Relaxed point defects in YAl3N4 (Cm)

Each is one defect in a periodic cell, named by the atoms that it adds and removes. Nearby atoms may have rearranged, and its site needn't be the most stable one. Unless it was free, the lattice is the bulk crystal's, which may come from another functional.

Ge in place of one N atom (Al27GeN35Y9, charge -1), loosely relaxed in r2SCAN:
72
Lattice="0 -9.8108 0 9.134 0 5.03 -8.633 -4.9054 5.0634" pbc="T T T"
N 0.008 -8.086 1.354
N 0.091 -4.907 1.407
N 0.006 -1.728 1.351
Al 1.807 -4.906 2.128
Al 1.677 -7.963 2.166
Al 1.676 -1.847 2.165
Al -1.411 -8.153 2.507
Al -1.403 -4.906 2.508
Al -1.409 -1.66 2.508
N -1.247 -9.811 3.446
N 4.739 -4.907 3.45
N 4.927 -8.127 3.521
N -1.337 -6.527 3.536
N -1.336 -3.286 3.537
N 4.928 -1.688 3.522
N -4.661 -6.584 3.786
N -4.66 -3.218 3.786
N -4.642 -9.806 3.919
N 1.16 -8.115 4.008
N 1.204 -4.905 3.999
N 1.157 -1.697 4.007
Al -5.518 -4.903 4.094
Al -5.527 -11.437 4.415
Al -5.526 -8.178 4.416
Al 0.342 -9.812 4.475
Al 6.35 -4.905 4.469
Al 6.47 -8.154 4.566
Al 0.293 -6.523 4.555
Al 0.292 -3.289 4.555
Al 6.471 -1.659 4.569
Y 3.211 -8.215 4.872
Y 3.208 -1.598 4.87
Y -8.599 -11.396 5.042
Y -2.734 -9.812 5.043
Y 3.178 -4.906 5.013
Y -2.884 -13.156 5.145
Y -2.882 -6.468 5.144
Y -8.386 -4.907 5.161
N 3.346 -9.813 6.292
N 3.368 -6.612 6.256
N 3.366 -3.201 6.258
N -2.567 -11.457 6.382
N -2.567 -8.168 6.382
N 0.153 -13.032 6.537
N 0.086 -9.81 6.5
N 6.042 -8.189 6.509
N 0.153 -6.59 6.537
Ge -5.66 -4.904 6.5
N -2.253 -4.907 6.45
N 6.007 -4.904 6.464
N 6.042 -1.62 6.511
N -5.846 -11.368 6.568
N -5.847 -8.253 6.569
Al 5.069 -6.59 7.026
Al 5.068 -3.219 7.027
Al -0.855 -11.45 7.131
Al 5.045 -9.81 7.077
Al -0.855 -8.171 7.131
Al -0.621 -4.905 7.219
Al 1.877 -9.811 7.426
Al 1.898 -6.608 7.393
Al 1.896 -3.203 7.395
Al -4.005 -11.444 7.543
Al -4.004 -8.179 7.544
Al -3.53 -4.907 7.748
N 1.942 -4.906 8.245
N 2.011 -11.425 8.439
N 2.013 -8.195 8.438
N -1.364 -11.409 9.01
N -1.362 -8.213 9.011
N -1.285 -4.907 9.092
Y 0.537 -8.23 10.071

Ge in place of one N atom (Al27GeN35Y9, charge +1, atomic moments summing to 1.2 μB), loosely relaxed in r2SCAN:
72
Lattice="0 -9.8108 0 9.134 0 5.03 -8.633 -4.9054 5.0634" pbc="T T T"
N 0.048 -8.139 1.33
N 0.049 -1.664 1.331
N 0.121 -4.899 1.391
Al 1.816 -4.904 2.137
Al 1.617 -7.909 2.236
Al 1.616 -1.905 2.235
Al -1.393 -8.165 2.5
Al -1.383 -4.904 2.486
Al -1.393 -1.642 2.5
N -1.241 -9.809 3.445
N 4.731 -4.905 3.437
N 4.886 -8.132 3.497
N -1.301 -6.532 3.498
N -1.298 -3.275 3.499
N 4.883 -1.677 3.494
N -4.659 -6.583 3.803
N -4.661 -3.229 3.809
N -4.64 -9.811 3.931
N 1.164 -11.498 4.032
N 1.161 -8.118 4.035
N 1.223 -4.903 3.997
Al -5.502 -4.91 4.057
Al -5.53 -11.438 4.398
Al -5.527 -8.184 4.391
Al 0.334 -9.809 4.501
Al 6.34 -4.905 4.467
Al 6.416 -8.079 4.59
Al 0.305 -6.513 4.552
Al 0.307 -3.296 4.553
Al 6.415 -1.73 4.589
Y 3.205 -8.213 4.912
Y 3.206 -1.609 4.916
Y -8.595 -11.398 5.042
Y 3.192 -4.909 5.017
Y -2.838 -13.126 5.09
Y -2.729 -9.814 5.052
Y -2.839 -6.499 5.09
Y -8.57 -4.902 5.055
N 3.353 -9.816 6.311
N 3.368 -6.603 6.283
N 3.369 -3.22 6.287
N -2.565 -11.464 6.382
N -2.566 -8.162 6.383
N -2.294 -4.908 6.384
N 0.082 -9.812 6.506
N 6.048 -8.185 6.507
N 0.146 -6.58 6.529
Ge -5.628 -4.895 6.51
N 6.016 -4.905 6.465
N 0.148 -3.232 6.53
N 6.047 -1.628 6.508
N -5.845 -11.417 6.572
N -5.844 -8.201 6.576
Al 5.075 -6.58 7.034
Al 5.075 -3.234 7.038
Al -0.859 -11.447 7.132
Al 5.048 -9.811 7.091
Al -0.86 -8.176 7.13
Al -0.628 -4.907 7.122
Al 1.87 -9.813 7.43
Al 1.891 -6.61 7.402
Al 1.891 -3.209 7.407
Al -4 -11.441 7.535
Al -4.003 -8.18 7.534
Al -3.209 -4.904 7.929
N 1.924 -4.911 8.298
N 2.001 -11.43 8.439
N 2.002 -8.199 8.439
N -1.37 -11.408 9.016
N -1.372 -8.212 9.016
N -1.451 -4.906 9.012
Y 0.538 -8.214 10.069

Ge in place of one N atom (Al27GeN35Y9, charge +3), loosely relaxed in r2SCAN:
72
Lattice="0 -9.8108 0 9.134 0 5.03 -8.633 -4.9054 5.0634" pbc="T T T"
N 0.093 -8.153 1.355
N 0.146 -4.905 1.387
N 0.089 -1.659 1.353
Al 1.832 -4.902 2.126
Al 1.658 -7.878 2.21
Al 1.67 -1.911 2.194
Al -1.362 -11.42 2.504
Al -1.364 -8.197 2.504
Al -1.314 -4.906 2.521
N -1.183 -9.808 3.467
N 4.816 -8.178 3.499
N -1.307 -6.562 3.48
N 4.658 -4.909 3.494
N -1.317 -3.247 3.478
N 4.822 -1.64 3.503
N -4.679 -9.814 3.972
N 7.214 -9.809 4.02
N 1.315 -8.149 4.006
N -4.798 -6.378 4.028
N 1.199 -4.902 3.984
N 1.315 -1.658 3.994
N -4.83 -3.447 4.054
Al -5.586 -11.457 4.499
Al 0.409 -9.81 4.51
Al -5.577 -8.165 4.489
Al 0.318 -6.56 4.509
Al 6.306 -4.91 4.466
Al 0.313 -3.248 4.506
Al 6.404 -8.131 4.572
Al 6.413 -1.682 4.571
Y -2.722 -9.809 5.043
Y 9.1 -6.502 5.027
Y 3.117 -4.903 5.044
Y 9.112 -3.307 5.024
Y 3.292 -8.113 5.068
Y -8.459 -4.907 5.08
Y 3.285 -1.693 5.066
Y -2.758 -6.458 5.184
Y -2.777 -3.36 5.184
Ge -5.212 -4.925 5.598
N 3.332 -9.81 6.338
N 0.136 -12.921 6.433
N -2.607 -11.441 6.398
N -2.609 -8.185 6.404
N 0.128 -6.701 6.434
N -2.06 -4.903 6.45
N 0.083 -9.809 6.51
N 6.078 -4.909 6.527
N -5.826 -11.442 6.566
N -5.825 -8.18 6.559
N 6.023 -8.194 6.552
N 3.43 -6.416 6.566
N 3.437 -3.39 6.574
N 6.028 -1.62 6.551
Al -0.899 -11.411 7.119
Al 5.023 -9.814 7.149
Al -0.901 -8.214 7.123
Al 5.236 -6.563 7.132
Al 5.247 -3.254 7.106
Al -0.407 -4.905 7.178
Al 1.736 -12.903 7.394
Al 1.735 -6.71 7.388
Al 1.836 -9.81 7.466
Al -4.023 -11.452 7.556
Al -4.027 -8.171 7.558
Al -3.212 -4.907 7.847
N 1.561 -4.901 8.042
Al 3.434 -4.9 8.071
N 1.97 -11.414 8.484
N 1.978 -8.201 8.475
N -1.43 -11.42 9.014
N -1.427 -8.208 9.02

Ge in place of one N atom (Al27GeN35Y9, atomic moments summing to 0.6 μB), loosely relaxed in r2SCAN:
72
Lattice="0 -9.8108 0 9.134 0 5.03 -8.633 -4.9054 5.0634" pbc="T T T"
N 0.008 -8.117 1.339
N 0.008 -1.691 1.335
N 0.104 -4.903 1.403
Al 1.804 -4.905 2.144
Al 1.617 -7.959 2.205
Al 1.615 -1.856 2.201
Al -1.414 -8.159 2.51
Al -1.395 -4.905 2.506
Al -1.412 -1.651 2.509
N 4.729 -4.905 3.444
N -1.245 -9.811 3.45
N 4.917 -8.117 3.518
N -1.329 -6.532 3.524
N -1.326 -3.277 3.523
N 4.915 -1.689 3.515
N -4.673 -6.582 3.793
N -4.672 -3.229 3.797
N -4.644 -9.809 3.927
N 1.16 -11.495 4.014
N 1.158 -8.125 4.017
N 1.213 -4.904 4.004
Al -5.533 -4.909 4.063
Al -5.529 -11.44 4.395
Al -5.53 -8.18 4.394
Al 0.333 -9.811 4.5
Al 6.345 -4.905 4.468
Al 6.446 -8.116 4.583
Al 0.294 -6.522 4.555
Al 0.295 -3.289 4.554
Al 6.446 -1.693 4.582
Y 3.213 -8.22 4.885
Y 3.213 -1.598 4.889
Y -8.596 -11.396 5.044
Y 3.183 -4.909 5.02
Y -2.868 -13.154 5.13
Y -2.736 -9.811 5.051
Y -2.87 -6.467 5.13
Y -8.474 -4.904 5.102
N 3.348 -9.814 6.299
N 3.372 -6.614 6.263
N 3.373 -3.205 6.267
N -2.564 -11.462 6.382
N -2.565 -8.161 6.381
N -2.212 -4.906 6.412
N 0.164 -13.024 6.528
N 0.078 -9.811 6.506
N 6.042 -8.188 6.514
N 0.163 -6.6 6.527
Ge -5.572 -4.9 6.494
N 6.013 -4.905 6.465
N 6.042 -1.624 6.514
N -5.852 -11.419 6.571
N -5.85 -8.2 6.574
Al 5.071 -6.585 7.031
Al 5.072 -3.228 7.033
Al -0.855 -11.452 7.133
Al 5.043 -9.811 7.083
Al -0.856 -8.17 7.132
Al -0.582 -4.907 7.176
Al 1.87 -9.813 7.422
Al 1.898 -6.62 7.387
Al 1.898 -3.197 7.39
Al -3.992 -11.444 7.547
Al -3.993 -8.175 7.547
Al -3.339 -4.902 7.832
N 1.913 -4.909 8.243
N 2.004 -11.426 8.438
N 2.004 -8.201 8.437
N -1.362 -11.405 9.018
N -1.365 -8.214 9.017
N -1.38 -4.905 9.046
Y 0.536 -8.223 10.07

Ge in place of one N atom (Al27GeN35Y9, charge +2, atomic moments summing to 1.8 μB), loosely relaxed in r2SCAN:
72
Lattice="0 -9.8108 0 9.134 0 5.03 -8.633 -4.9054 5.0634" pbc="T T T"
N 0.062 -8.139 1.32
N 0.06 -1.667 1.323
N 0.134 -4.903 1.381
Al 1.828 -4.904 2.126
Al 1.614 -7.841 2.213
Al 1.615 -1.964 2.213
Al -1.383 -8.169 2.491
Al -1.364 -4.904 2.481
Al -1.384 -1.639 2.494
N -1.223 -9.808 3.435
N 4.714 -4.908 3.444
N 4.852 -8.143 3.49
N -1.275 -6.539 3.481
N -1.278 -3.27 3.485
N 4.855 -1.674 3.491
N -4.641 -9.809 3.944
N -4.669 -6.558 3.861
Al -5.527 -4.906 3.924
N -4.675 -3.249 3.859
N 7.158 -0.002 3.942
N 1.208 -8.129 4.006
N 1.235 -4.904 3.987
N 1.205 -1.68 4.006
Al -5.54 -11.428 4.422
Al -5.538 -8.191 4.421
Al 0.354 -9.809 4.488
Al 0.324 -6.517 4.537
Al 6.326 -4.906 4.465
Al 0.322 -3.294 4.539
Al 6.394 -8.077 4.589
Al 6.396 -1.738 4.59
Y -2.717 -9.815 5.047
Y 3.22 -8.19 4.962
Y 3.19 -4.905 5.034
Y 3.219 -1.62 4.958
Y -2.803 -13.118 5.084
Y -2.795 -6.514 5.082
Y -8.605 -4.905 5.056
N 3.354 -9.812 6.328
N 3.375 -6.575 6.336
N 3.374 -3.234 6.336
N -2.571 -11.462 6.383
N -2.571 -8.17 6.384
N -2.313 -4.91 6.38
N 0.087 -9.812 6.496
N 6.043 -8.181 6.516
N 0.137 -6.585 6.511
Ge -5.572 -4.902 6.538
N 6.022 -4.905 6.482
N 0.139 -3.229 6.512
N 6.044 -1.63 6.517
N -5.835 -11.408 6.553
N -5.834 -8.212 6.556
Al -0.867 -11.441 7.125
Al 5.046 -9.811 7.108
Al -0.867 -8.185 7.126
Al 5.091 -6.571 7.056
Al -0.634 -4.908 7.109
Al 5.091 -3.238 7.055
Al 1.866 -9.812 7.438
Al 1.863 -6.619 7.408
Al 1.863 -3.192 7.41
Al -4.006 -11.439 7.532
Al -4.007 -8.186 7.532
Al -3.2 -4.908 7.94
N 1.881 -4.906 8.301
N 1.996 -11.426 8.448
N 1.998 -8.196 8.447
N -1.395 -11.413 9.009
N -1.392 -8.212 9.011
Y 0.513 -11.394 10.057
Y 0.517 -8.221 10.057
